Relaxed structures from a DFT study of C on As's site at the Ga core of the perfect 60° dislocation in GaAs (F-43m)

They can include metastable forms and reference structures, such as a clean host or a free molecule. Learned potentials proposed many of the starting structures, and made any amorphous part.

Carriers that the clean core traps (288 As and 288 Ga atoms, charge -2), relaxed in r2SCAN:
576
Lattice="18.9511 -19.7375 -0.8986 22.6495 19.7375 0.508 0 0 16.0337" pbc="T T T"
As 24.818 -0.43 -0.233
As 23.015 -3.708 0.004
Ga 18.336 -2.879 -0.004
Ga 25.322 -2.869 0.004
Ga 23.182 -6.171 0.137
As 16.099 -3.753 0.085
As 20.647 -16.859 0.206
Ga 23.024 -16.026 0.205
As 23.19 -13.56 0.233
As 25.607 -10.277 0.227
Ga 20.927 -9.452 0.219
As 20.874 -6.991 0.159
As 27.958 -6.92 0.202
Ga 16.267 -6.193 0.222
As 30.345 -3.435 0.176
Ga 16.124 -16.034 0.265
As 16.277 -13.579 0.324
Ga 25.554 -12.766 0.251
Ga 18.58 -12.739 0.263
As 18.623 -10.284 0.264
Ga 27.953 -9.437 0.27
Ga 30.301 -5.983 0.28
Ga 14.067 -9.481 0.385
As 14.011 -7.058 0.389
Ga 11.644 -3.018 0.415
As 11.138 -0.644 0.385
As 11.784 -10.291 0.512
Ga 32.88 -2.737 0.497
Ga 9.473 -6.369 0.622
As 7.161 -7.049 0.728
As 9.47 -3.987 0.746
As 40.434 -0.434 0.66
As 33.529 -0.319 0.721
Ga 35.928 0.441 0.675
As 36.468 2.868 0.834
Ga 5.168 -2.855 0.879
Ga 1.199 0.443 1.047
Ga 32.133 3.964 1.011
Ga 34.441 7.039 0.961
As 5.708 -0.44 1.073
Ga 8.132 0.333 1.069
As 8.822 2.742 1.136
As 32.128 6.356 1.065
As 29.894 3.116 1.166
Ga 29.813 10.281 1.168
Ga 11.358 3.451 1.274
As 11.316 6.002 1.253
Ga 13.651 6.926 1.336
Ga 27.56 7.08 1.255
As 13.658 9.445 1.28
As 27.52 9.5 1.267
Ga 25.329 13.592 1.346
Ga 25.45 3.741 1.412
As 18.406 6.151 1.414
As 25.313 6.189 1.358
Ga 20.712 6.982 1.409
As 20.67 9.443 1.382
Ga 16.002 10.273 1.354
Ga 22.973 10.283 1.357
As 23.027 12.739 1.385
As 16.065 12.76 1.357
Ga 18.422 13.559 1.401
As 25.502 16.043 1.423
As 14.445 -0.542 1.548
As 16.255 2.835 1.47
As 23.213 2.861 1.508
Ga 18.557 3.685 1.497
As 18.625 16.022 1.459
Ga 20.995 16.867 1.47
As 21.361 -0.441 1.748
Ga 16.674 0.387 1.671
Ga 23.618 0.419 1.731
As 28.272 -0.356 1.773
As 19.519 -3.716 2.021
Ga 21.796 -2.881 1.98
Ga 30.284 0.881 2.011
As 26.606 -3.655 2.05
Ga 14.932 -2.927 2.072
Ga 28.955 -2.763 2.115
Ga 19.537 -16.023 2.219
Ga 22.04 -12.734 2.238
As 22.093 -10.269 2.225
Ga 24.424 -9.453 2.221
As 17.42 -7.013 2.225
As 24.389 -6.978 2.156
Ga 19.698 -6.17 2.155
Ga 26.717 -6.133 2.181
As 17.203 -16.881 2.255
As 19.71 -13.564 2.259
Ga 15.178 -12.731 2.344
As 29.12 -10.317 2.293
Ga 17.482 -9.46 2.273
As 31.478 -6.886 2.314
As 15.198 -10.296 2.373
Ga 12.87 -6.264 2.411
As 12.75 -3.852 2.398
Ga 10.638 -9.522 2.54
Ga 33.855 -6.118 2.457
As 34.023 -3.638 2.507
As 10.613 -7.123 2.599
Ga 36.454 -2.862 2.571
As 36.986 -0.432 2.671
Ga 39.358 0.421 2.674
Ga 6.073 -6.205 2.757
Ga 8.46 -3.093 2.793
Ga 32.571 0.714 2.759
As 6.158 -3.775 2.857
Ga 35.458 3.781 2.859
As 35.538 6.207 2.943
As 2.273 -0.413 3.045
As 33.168 3.076 2.981
As 9.047 -0.727 3.096
Ga 4.649 0.438 3.075
As 5.205 2.864 3.104
Ga 7.652 3.62 3.137
Ga 30.993 7.115 3.094
As 30.964 9.517 3.15
Ga 28.765 3.907 3.187
As 7.761 6.111 3.161
As 28.713 6.317 3.243
Ga 10.14 6.893 3.237
As 12.672 2.706 3.315
Ga 12.489 10.325 3.265
Ga 26.392 10.31 3.287
As 26.424 12.746 3.333
Ga 13.147 0.238 3.432
As 26.599 2.914 3.422
Ga 14.99 3.637 3.433
As 14.879 6.122 3.363
As 21.883 6.159 3.418
Ga 17.206 6.966 3.405
Ga 24.162 7.007 3.366
As 17.181 9.442 3.367
As 24.112 9.457 3.353
Ga 19.508 10.264 3.386
As 19.572 12.729 3.402
Ga 21.899 13.567 3.399
Ga 24.431 16.893 3.443
As 19.768 2.857 3.525
Ga 22.043 3.702 3.497
As 22.098 16.025 3.463
As 17.897 -0.445 3.721
Ga 20.158 0.41 3.713
Ga 27.048 0.495 3.728
As 24.82 -0.43 3.776
As 23.015 -3.708 4.012
Ga 18.336 -2.879 4.004
Ga 25.323 -2.869 4.012
Ga 23.182 -6.171 4.145
As 16.099 -3.753 4.093
As 20.647 -16.859 4.215
Ga 23.025 -16.026 4.213
As 23.19 -13.559 4.241
As 25.607 -10.277 4.235
Ga 20.927 -9.452 4.227
As 20.874 -6.991 4.167
As 27.958 -6.921 4.21
Ga 16.267 -6.193 4.23
As 30.343 -3.435 4.185
Ga 16.123 -16.034 4.273
As 16.277 -13.579 4.333
Ga 25.554 -12.766 4.259
Ga 18.58 -12.74 4.271
As 18.623 -10.284 4.272
Ga 27.953 -9.437 4.278
Ga 30.301 -5.983 4.289
Ga 14.067 -9.481 4.393
As 14.011 -7.059 4.397
Ga 11.644 -3.018 4.424
As 11.137 -0.644 4.393
As 11.784 -10.291 4.52
Ga 32.877 -2.736 4.506
Ga 9.473 -6.369 4.631
As 7.161 -7.048 4.737
As 40.435 -0.434 4.668
As 33.517 -0.315 4.729
Ga 35.921 0.442 4.685
As 9.47 -3.987 4.754
As 36.467 2.868 4.842
Ga 5.168 -2.855 4.888
Ga 32.133 3.962 5.018
Ga 34.441 7.039 4.97
As 5.708 -0.44 5.081
Ga 8.132 0.333 5.078
Ga 1.2 0.443 5.055
As 8.822 2.742 5.145
As 32.129 6.355 5.073
As 29.896 3.114 5.177
Ga 29.813 10.281 5.177
Ga 11.358 3.451 5.283
As 11.316 6.002 5.262
Ga 13.651 6.926 5.344
Ga 27.56 7.081 5.263
As 13.658 9.445 5.288
As 27.52 9.5 5.275
Ga 25.45 3.741 5.421
As 18.406 6.151 5.422
As 25.313 6.189 5.366
Ga 20.712 6.982 5.418
As 20.67 9.443 5.39
Ga 16.002 10.273 5.363
Ga 22.973 10.283 5.365
As 23.027 12.739 5.393
As 16.065 12.759 5.366
Ga 18.423 13.559 5.409
Ga 25.329 13.592 5.354
As 25.502 16.043 5.432
As 16.255 2.835 5.479
As 23.213 2.861 5.516
Ga 18.557 3.685 5.506
As 18.625 16.022 5.468
Ga 20.995 16.867 5.478
As 14.445 -0.542 5.556
Ga 16.674 0.387 5.679
Ga 23.618 0.419 5.739
As 21.361 -0.441 5.756
As 28.274 -0.355 5.783
As 19.519 -3.716 6.029
Ga 21.796 -2.881 5.988
Ga 30.281 0.886 6.045
As 26.606 -3.654 6.059
Ga 14.932 -2.927 6.08
Ga 28.955 -2.762 6.125
Ga 19.537 -16.023 6.228
Ga 22.04 -12.734 6.246
As 22.093 -10.269 6.233
Ga 24.424 -9.453 6.23
As 17.42 -7.013 6.234
As 24.389 -6.978 6.165
Ga 19.698 -6.17 6.164
Ga 26.717 -6.133 6.19
As 17.203 -16.881 6.264
As 19.71 -13.564 6.268
As 29.12 -10.317 6.301
Ga 17.482 -9.459 6.282
As 31.478 -6.886 6.322
Ga 15.179 -12.731 6.352
As 15.198 -10.296 6.382
Ga 12.87 -6.264 6.42
As 12.75 -3.852 6.407
Ga 10.638 -9.522 6.548
Ga 33.855 -6.118 6.466
As 34.023 -3.638 6.514
As 10.613 -7.123 6.607
Ga 36.453 -2.862 6.579
As 36.985 -0.432 6.678
Ga 39.358 0.421 6.681
Ga 6.073 -6.205 6.766
Ga 8.46 -3.093 6.801
Ga 32.572 0.717 6.777
As 6.158 -3.775 6.866
Ga 35.46 3.782 6.868
As 33.169 3.078 6.99
As 35.538 6.207 6.952
As 9.047 -0.727 7.104
As 2.273 -0.413 7.053
Ga 4.649 0.438 7.084
As 5.205 2.864 7.113
Ga 7.652 3.62 7.146
Ga 30.993 7.114 7.102
Ga 28.765 3.909 7.194
As 7.761 6.111 7.169
Ga 10.14 6.893 7.245
As 30.964 9.517 7.158
As 12.673 2.706 7.323
As 28.713 6.319 7.251
Ga 12.489 10.325 7.273
Ga 26.392 10.31 7.295
As 26.424 12.746 7.342
Ga 13.147 0.238 7.44
As 26.599 2.915 7.43
Ga 14.99 3.637 7.441
As 14.879 6.122 7.371
As 21.883 6.159 7.426
Ga 17.206 6.966 7.413
Ga 24.162 7.007 7.375
As 17.181 9.442 7.375
As 24.112 9.457 7.362
Ga 19.508 10.264 7.395
As 19.572 12.729 7.41
Ga 21.899 13.567 7.407
As 19.768 2.857 7.534
Ga 22.043 3.702 7.506
As 22.098 16.025 7.472
Ga 24.431 16.893 7.452
As 17.898 -0.445 7.729
Ga 20.158 0.41 7.722
Ga 27.046 0.495 7.737
As 24.819 -0.43 7.785
As 23.015 -3.708 8.021
Ga 18.336 -2.879 8.013
Ga 25.322 -2.869 8.021
As 16.099 -3.753 8.101
As 20.647 -16.859 8.223
Ga 23.024 -16.026 8.221
As 23.19 -13.559 8.249
As 25.607 -10.277 8.244
Ga 20.927 -9.452 8.235
As 20.874 -6.991 8.176
As 27.958 -6.92 8.219
Ga 16.267 -6.193 8.238
Ga 23.182 -6.171 8.153
As 30.344 -3.435 8.194
Ga 16.124 -16.034 8.282
As 16.277 -13.579 8.341
Ga 25.554 -12.766 8.268
Ga 18.58 -12.74 8.28
As 18.623 -10.284 8.281
Ga 27.953 -9.437 8.287
Ga 30.301 -5.983 8.297
Ga 14.067 -9.481 8.402
As 14.011 -7.059 8.406
Ga 11.644 -3.018 8.432
As 11.138 -0.644 8.402
As 11.784 -10.291 8.529
Ga 32.879 -2.737 8.515
Ga 9.473 -6.369 8.639
As 7.161 -7.049 8.745
As 40.434 -0.434 8.677
As 33.525 -0.318 8.739
Ga 35.926 0.442 8.693
As 9.47 -3.987 8.763
Ga 5.168 -2.855 8.896
As 36.468 2.868 8.851
Ga 32.133 3.963 9.027
Ga 34.441 7.039 8.978
As 5.709 -0.44 9.09
Ga 8.132 0.333 9.086
Ga 1.199 0.443 9.063
As 32.129 6.356 9.082
As 8.822 2.742 9.153
As 29.895 3.115 9.184
Ga 29.813 10.281 9.185
Ga 11.358 3.451 9.291
As 11.316 6.002 9.27
Ga 27.561 7.08 9.272
As 13.658 9.445 9.297
As 27.52 9.5 9.284
Ga 25.45 3.742 9.43
As 18.406 6.151 9.43
As 25.313 6.189 9.375
Ga 13.651 6.926 9.353
Ga 20.712 6.982 9.426
As 20.67 9.443 9.399
Ga 16.002 10.273 9.371
Ga 22.973 10.283 9.374
As 23.027 12.739 9.401
As 16.064 12.76 9.374
Ga 18.422 13.559 9.417
Ga 25.329 13.593 9.363
As 25.502 16.043 9.44
As 16.255 2.834 9.487
As 23.213 2.861 9.525
Ga 18.557 3.685 9.514
As 18.625 16.022 9.476
Ga 20.995 16.867 9.487
As 14.445 -0.542 9.564
Ga 16.674 0.387 9.687
Ga 23.618 0.419 9.748
As 21.362 -0.44 9.765
As 28.273 -0.355 9.791
As 19.519 -3.716 10.038
Ga 21.796 -2.881 9.997
Ga 30.284 0.882 10.039
As 26.606 -3.654 10.067
Ga 14.932 -2.927 10.089
Ga 28.955 -2.763 10.133
Ga 19.537 -16.023 10.236
As 22.093 -10.269 10.242
Ga 24.424 -9.453 10.238
As 17.42 -7.013 10.242
As 24.389 -6.978 10.173
Ga 19.698 -6.17 10.172
Ga 26.717 -6.133 10.198
As 17.203 -16.881 10.272
As 19.71 -13.564 10.276
Ga 22.04 -12.734 10.255
As 29.12 -10.317 10.31
Ga 17.482 -9.459 10.29
As 31.478 -6.886 10.331
Ga 15.179 -12.731 10.361
As 15.198 -10.296 10.39
Ga 12.869 -6.264 10.428
As 12.75 -3.852 10.415
Ga 33.854 -6.118 10.474
As 34.023 -3.638 10.524
Ga 10.638 -9.522 10.557
As 10.613 -7.123 10.615
Ga 36.453 -2.862 10.588
As 36.986 -0.432 10.688
Ga 39.358 0.421 10.69
Ga 6.073 -6.205 10.774
Ga 8.46 -3.093 10.81
Ga 32.572 0.716 10.781
As 6.158 -3.775 10.874
Ga 35.459 3.781 10.876
As 33.169 3.077 10.998
As 35.538 6.207 10.96
As 9.047 -0.727 11.113
As 2.274 -0.413 11.061
Ga 4.649 0.438 11.092
As 5.205 2.864 11.121
Ga 30.993 7.114 11.111
Ga 7.652 3.62 11.154
Ga 28.766 3.907 11.204
As 7.761 6.111 11.178
As 30.964 9.517 11.166
As 12.673 2.706 11.332
As 28.714 6.317 11.26
Ga 10.14 6.893 11.254
Ga 12.489 10.325 11.282
Ga 26.392 10.311 11.304
Ga 13.147 0.238 11.448
As 26.599 2.914 11.439
Ga 14.99 3.637 11.45
As 14.879 6.122 11.38
As 21.883 6.159 11.435
Ga 17.206 6.966 11.421
Ga 24.162 7.007 11.383
As 17.181 9.442 11.383
As 24.112 9.457 11.37
Ga 19.508 10.264 11.403
As 19.572 12.729 11.419
As 26.424 12.746 11.35
Ga 21.899 13.567 11.416
As 19.768 2.857 11.542
Ga 22.042 3.702 11.514
As 22.098 16.025 11.48
Ga 24.431 16.893 11.46
As 17.897 -0.445 11.738
Ga 20.158 0.41 11.73
Ga 27.048 0.496 11.746
As 24.82 -0.43 11.793
As 23.015 -3.708 12.029
Ga 18.336 -2.879 12.021
Ga 25.323 -2.869 12.029
As 16.099 -3.753 12.11
As 20.647 -16.859 12.232
Ga 23.025 -16.026 12.23
Ga 20.928 -9.452 12.244
As 20.874 -6.991 12.184
As 27.958 -6.921 12.227
Ga 16.267 -6.193 12.247
Ga 23.182 -6.171 12.162
As 30.343 -3.435 12.202
Ga 16.123 -16.034 12.29
As 16.277 -13.579 12.35
As 23.19 -13.559 12.258
Ga 25.554 -12.766 12.276
Ga 18.58 -12.74 12.288
As 18.623 -10.284 12.289
As 25.607 -10.277 12.252
Ga 27.953 -9.437 12.295
Ga 30.3 -5.983 12.306
Ga 14.067 -9.481 12.41
As 14.011 -7.059 12.414
Ga 11.644 -3.018 12.441
As 11.138 -0.644 12.41
As 11.784 -10.291 12.537
Ga 32.877 -2.735 12.523
Ga 9.473 -6.369 12.647
As 40.435 -0.435 12.685
As 33.519 -0.315 12.748
Ga 35.922 0.442 12.701
As 7.161 -7.048 12.753
As 9.47 -3.987 12.771
Ga 5.168 -2.855 12.904
As 36.467 2.868 12.859
Ga 32.133 3.962 13.036
Ga 34.441 7.039 12.987
As 5.708 -0.44 13.098
Ga 8.132 0.333 13.095
Ga 1.2 0.443 13.072
As 32.129 6.355 13.09
As 8.822 2.742 13.162
As 29.897 3.112 13.194
Ga 29.813 10.281 13.193
Ga 11.358 3.451 13.3
As 11.316 6.002 13.278
Ga 27.56 7.081 13.28
As 13.658 9.445 13.305
As 27.52 9.501 13.292
Ga 25.45 3.741 13.438
As 18.406 6.151 13.439
As 25.313 6.189 13.383
Ga 13.651 6.926 13.361
Ga 20.712 6.982 13.435
As 20.67 9.443 13.407
Ga 16.002 10.273 13.379
Ga 22.973 10.283 13.382
As 23.027 12.739 13.41
As 16.065 12.759 13.383
Ga 18.423 13.559 13.426
Ga 25.329 13.592 13.371
As 25.502 16.043 13.449
As 16.255 2.835 13.495
As 23.213 2.861 13.533
Ga 18.557 3.685 13.523
As 18.626 16.022 13.484
Ga 20.995 16.867 13.495
As 14.445 -0.542 13.573
Ga 16.674 0.387 13.696
As 21.361 -0.441 13.773
As 28.274 -0.355 13.8
Ga 23.618 0.419 13.756
As 19.519 -3.716 14.046
Ga 21.796 -2.881 14.005
As 26.606 -3.654 14.076
Ga 14.932 -2.927 14.097
Ga 28.955 -2.762 14.142
Ga 30.283 0.883 14.063
Ga 19.537 -16.023 14.244
As 22.093 -10.269 14.25
Ga 24.424 -9.453 14.247
As 24.389 -6.978 14.182
Ga 19.698 -6.17 14.181
Ga 26.717 -6.132 14.207
As 17.203 -16.881 14.28
As 19.71 -13.564 14.285
Ga 22.04 -12.734 14.263
As 29.12 -10.317 14.318
Ga 17.482 -9.459 14.299
As 17.42 -7.013 14.251
As 31.478 -6.886 14.339
Ga 15.179 -12.731 14.369
As 15.198 -10.296 14.399
Ga 12.87 -6.264 14.436
As 12.75 -3.852 14.424
Ga 33.855 -6.118 14.482
As 34.023 -3.639 14.531
Ga 10.638 -9.522 14.565
As 10.613 -7.123 14.624
Ga 36.454 -2.862 14.596
As 36.987 -0.432 14.694
Ga 39.359 0.421 14.698
Ga 6.073 -6.205 14.783
Ga 8.46 -3.093 14.818
Ga 32.573 0.719 14.796
As 6.158 -3.775 14.883
Ga 35.46 3.781 14.885
As 33.169 3.08 15.008
As 35.538 6.207 14.969
As 9.047 -0.727 15.121
As 2.273 -0.413 15.07
Ga 4.649 0.438 15.101
As 5.205 2.864 15.13
Ga 30.993 7.115 15.119
Ga 7.652 3.62 15.162
Ga 28.765 3.91 15.21
As 7.761 6.111 15.186
As 30.964 9.517 15.175
As 12.673 2.706 15.34
As 28.713 6.319 15.267
Ga 10.14 6.893 15.262
Ga 12.489 10.325 15.29
Ga 26.392 10.31 15.312
As 26.6 2.915 15.447
As 14.879 6.122 15.388
As 21.883 6.159 15.443
Ga 17.206 6.966 15.43
Ga 24.162 7.007 15.392
As 17.181 9.442 15.392
As 24.112 9.458 15.378
Ga 19.508 10.264 15.412
As 19.572 12.729 15.427
As 26.424 12.746 15.359
Ga 21.899 13.567 15.424
Ga 13.147 0.238 15.457
Ga 14.99 3.637 15.458
Ga 22.043 3.702 15.523
As 22.098 16.025 15.489
Ga 24.431 16.893 15.469
As 19.768 2.857 15.55
As 17.898 -0.445 15.746
Ga 20.158 0.41 15.738
Ga 27.046 0.495 15.754
